Relaxed crystal structures

DyOF (P4/nmm), relaxed in r2SCAN:
{"group": "P4/nmm", "origin": 2, "cell": {"a": 3.822, "c": 5.437}, "sites": [["Dy", "2c", 0.25, 0.25, 0.2123], ["O", "2a", 0.75, 0.25, 0], ["F", "2b", 0.75, 0.25, 0.5]]}

DyOF (F-43m), relaxed in r2SCAN:
{"group": "F-43m", "cell": {"a": 5.368}, "sites": [["Dy", "4a", 0, 0, 0], ["O", "4c", 0.25, 0.25, 0.25], ["F", "4d", 0.75, 0.75, 0.75]]}

Dy7O9F3 (R3), relaxed in r2SCAN:
{"group": "R3", "cell": {"a": 10.046, "c": 9.224}, "sites": [["Dy", "3a", 0, 0, 0], ["Dy", "9b", 0.1153, 0.3939, 0.0085], ["Dy", "9b", 0.8652, 0.5889, 0.9931], ["O", "9b", 0.2153, 0.0412, 0.107], ["O", "9b", 0.7783, 0.9653, 0.8952], ["O", "9b", 0.1526, 0.4458, 0.2663], ["F", "9b", 0.8391, 0.5438, 0.7239]]}
